Relaxed structures: R-3m Ge4As2Te7(0001) on Pca21 HfO2(100)

5 cells of Ge4As2Te7(0001) on 3 of HfO2(100), with [10-10] along [011]; the film is strained by +3.0% and −0.9% in the plane and −0.4% along its normal. The learned potential PET-MAD placed the film on the substrate, for up to three pairs of terminations. DFT then relaxed up to 6 Å on each side of the interface, with the rest of the substrate held and the rest of the film rigid, and the same atoms of each slab alone.

The interface (10 As, 20 Ge, 42 Hf, 84 O and 35 Te atoms), relaxed in r2SCAN+rVV10:
191
Lattice="5.0147 5.0371 0 -10.0294 5.0371 0 0 0 56" pbc="T T F"
O -5 3.817 7.554
O 0.015 3.817 7.554
O -5 8.854 7.554
O -7.566 6.164 7.739
O -2.552 6.164 7.739
O 2.463 6.164 7.739
Hf -3.812 2.534 8.488
Hf 1.203 2.534 8.488
Hf -3.812 7.571 8.488
Hf -6.237 4.989 8.67
Hf -1.223 4.989 8.67
Hf 3.792 4.989 8.67
O -2.295 3.434 9.356
O 2.72 3.434 9.356
O -2.295 8.472 9.356
O 0.083 1.286 9.605
O -4.932 6.323 9.605
O 0.083 6.323 9.605
O -4.905 3.794 10.144
O 0.11 3.794 10.144
O -4.905 8.831 10.144
O -7.291 5.881 10.482
O -2.277 5.881 10.482
O 2.738 5.881 10.482
Hf -1.196 2.518 11.078
Hf -6.211 7.554 11.078
Hf -1.196 7.554 11.078
Hf -8.851 5.009 11.403
Hf -3.836 5.009 11.403
Hf 1.179 5.009 11.403
O -2.835 3.27 11.975
O 2.18 3.27 11.975
O -2.835 8.307 11.975
O -0.183 1.26 12.395
O -5.198 6.297 12.395
O -0.183 6.297 12.395
O -5.206 3.772 12.702
O -0.191 3.772 12.702
O -5.206 8.809 12.702
O -7.884 5.731 13.19
O -2.869 5.731 13.19
O 2.146 5.731 13.19
Hf -3.849 2.522 13.708
Hf 1.165 2.522 13.708
Hf -3.849 7.559 13.708
Hf -6.18 5.04 14.049
Hf -1.165 5.04 14.049
Hf 3.849 5.04 14.049
O -2.146 3.213 14.568
O 2.869 3.213 14.568
O -2.146 8.25 14.568
O 0.203 1.261 15.105
O -4.812 6.298 15.105
O 0.203 6.298 15.105
O -4.812 3.779 15.264
O 0.203 3.779 15.264
O -4.812 8.816 15.264
O -7.16 5.731 15.801
O -2.146 5.731 15.801
O 2.869 5.731 15.801
Hf -1.165 2.522 16.32
Hf -6.18 7.559 16.32
Hf -1.165 7.559 16.32
Hf -8.864 5.04 16.661
Hf -3.849 5.04 16.661
Hf 1.165 5.04 16.661
O -2.869 3.213 17.179
O 2.146 3.213 17.179
O -2.869 8.25 17.179
O -0.203 1.261 17.716
O -5.218 6.298 17.716
O -0.203 6.298 17.716
O -5.218 3.779 17.875
O -0.203 3.779 17.875
O -5.218 8.816 17.875
O -7.884 5.731 18.413
O -2.869 5.731 18.413
O 2.146 5.731 18.413
Hf -3.849 2.522 18.931
Hf 1.165 2.522 18.931
Hf -3.849 7.559 18.931
Hf -6.18 5.04 19.272
Hf -1.165 5.04 19.272
Hf 3.849 5.04 19.272
O -2.146 3.213 19.79
O 2.869 3.213 19.79
O -2.146 8.25 19.79
O 0.197 1.255 20.279
O -4.815 6.291 20.282
O 0.2 6.289 20.282
O -4.837 3.781 20.584
O 0.18 3.781 20.585
O -4.829 8.822 20.576
O -7.183 5.785 21.009
O -2.17 5.777 21.005
O 2.846 5.774 21.011
Hf -1.184 2.494 21.57
Hf -6.193 7.541 21.575
Hf -1.186 7.53 21.571
Hf -8.829 5.049 21.895
Hf -3.825 5.047 21.898
Hf 1.192 5.043 21.904
O -2.779 3.328 22.46
O 2.237 3.328 22.475
O -2.77 8.377 22.458
O -0.101 1.293 22.833
O -5.132 6.318 22.835
O -0.107 6.328 22.841
O -5.122 8.857 23.343
O -5.109 3.831 23.388
O -0.099 3.838 23.387
O -7.727 5.936 23.642
O -2.709 5.946 23.602
O 2.302 5.936 23.617
Hf -3.767 2.492 24.268
Hf 1.217 2.478 24.28
Hf -3.793 7.52 24.263
Hf -6.208 5.066 24.539
Hf -1.194 5.106 24.52
Hf 3.817 5.055 24.5
O -2.432 3.64 25.192
O 2.562 3.625 25.214
O -2.472 8.655 25.194
O -0.017 1.321 25.405
O -4.975 6.374 25.415
O 0.005 6.412 25.422
Te -2.232 6.107 27.821
Te -3.189 1.991 27.861
Te 0.708 3.181 27.911
Te -6.276 5.109 27.885
Te -5.235 9.16 27.862
As -0.013 5.604 29.336
As -1.048 1.641 29.417
As -4.026 4.673 29.356
As -7.059 7.74 29.368
As -3.027 8.687 29.378
Te 2.402 4.715 31.247
Te -8.611 5.7 31.244
Te -4.617 6.702 31.224
Te -1.623 3.7 31.257
Te -0.613 7.726 31.262
Ge -3.44 2.125 32.915
Ge 0.572 3.132 32.915
Ge -6.449 5.147 32.915
Ge -2.437 6.155 32.915
Ge -5.446 9.177 32.915
Te -0.945 1.284 34.703
Te -3.954 4.307 34.703
Te 0.058 5.314 34.703
Te -6.963 7.329 34.703
Te -2.951 8.336 34.703
Ge -1.771 3.793 36.416
Ge 2.241 4.801 36.416
Ge -8.792 5.808 36.416
Ge -4.78 6.816 36.416
Ge -0.768 7.823 36.416
Te -3.28 1.951 38.165
Te 0.732 2.958 38.165
Te -6.289 4.973 38.165
Te -2.277 5.981 38.165
Te -5.286 9.003 38.165
Ge -1.105 1.436 39.925
Ge -4.113 4.458 39.925
Ge -0.102 5.466 39.925
Ge -7.122 7.481 39.925
Ge -3.11 8.488 39.925
Te -1.612 3.631 41.626
Te 2.4 4.639 41.626
Te -8.632 5.646 41.626
Te -4.62 6.654 41.626
Te -0.609 7.661 41.626
Ge -3.458 2.102 43.424
Ge 0.554 3.11 43.424
Ge -6.466 5.124 43.424
Ge -2.455 6.132 43.424
Ge -5.463 9.154 43.424
Te -1.006 1.264 45.077
Te -4.015 4.286 45.077
Te -0.003 5.293 45.077
Te -7.024 7.308 45.077
Te -3.012 8.316 45.077
As -1.908 3.726 46.936
As 2.104 4.733 46.936
As -8.928 5.741 46.936
As -4.917 6.748 46.936
As -0.905 7.755 46.936
Te -3.396 1.894 48.457
Te 0.616 2.902 48.457
Te -6.405 4.916 48.457
Te -2.393 5.924 48.457
Te -5.402 8.946 48.457

The strained slab of R-3m Ge4As2Te7(0001) alone (10 As, 20 Ge and 35 Te atoms), relaxed in r2SCAN+rVV10:
65
Lattice="5.0147 5.0371 0 -10.0294 5.0371 0 0 0 33.6" pbc="T T F"
Te -3.204 2.11 6.499
Te 0.808 3.117 6.502
Te -6.212 5.133 6.502
Te -2.201 6.139 6.5
Te -5.209 9.162 6.503
As -1.034 1.633 8.009
As -4.04 4.654 8.009
As -0.03 5.662 8.009
As -7.05 7.676 8.01
As -3.038 8.683 8.01
Te -1.558 3.728 9.877
Te 2.453 4.735 9.877
Te -8.58 5.743 9.877
Te -4.567 6.75 9.877
Te -0.556 7.758 9.877
Ge -3.397 2.165 11.546
Ge 0.615 3.172 11.546
Ge -6.406 5.187 11.546
Ge -2.394 6.194 11.546
Ge -5.403 9.217 11.546
Te -0.902 1.324 13.334
Te -3.911 4.346 13.334
Te 0.101 5.354 13.334
Te -6.92 7.369 13.334
Te -2.908 8.376 13.334
Ge -1.728 3.833 15.046
Ge 2.284 4.84 15.046
Ge -8.749 5.848 15.046
Ge -4.737 6.855 15.046
Ge -0.725 7.863 15.046
Te -3.237 1.99 16.795
Te 0.775 2.998 16.795
Te -6.246 5.013 16.795
Te -2.234 6.02 16.795
Te -5.243 9.043 16.795
Ge -1.062 1.476 18.555
Ge -4.07 4.498 18.555
Ge -0.059 5.506 18.555
Ge -7.079 7.52 18.555
Ge -3.068 8.528 18.555
Te -1.569 3.671 20.256
Te 2.443 4.678 20.256
Te -8.589 5.686 20.256
Te -4.578 6.693 20.256
Te -0.566 7.701 20.256
Ge -3.415 2.142 22.054
Ge 0.597 3.149 22.054
Ge -6.424 5.164 22.054
Ge -2.412 6.171 22.054
Ge -5.421 9.194 22.054
Te -0.963 1.303 23.707
Te -3.972 4.325 23.707
Te 0.04 5.333 23.707
Te -6.981 7.348 23.707
Te -2.969 8.355 23.707
As -1.865 3.765 25.566
As 2.147 4.773 25.566
As -8.886 5.78 25.566
As -4.874 6.788 25.566
As -0.862 7.795 25.566
Te -3.353 1.934 27.087
Te 0.658 2.941 27.087
Te -6.362 4.956 27.087
Te -2.35 5.964 27.087
Te -5.359 8.986 27.087
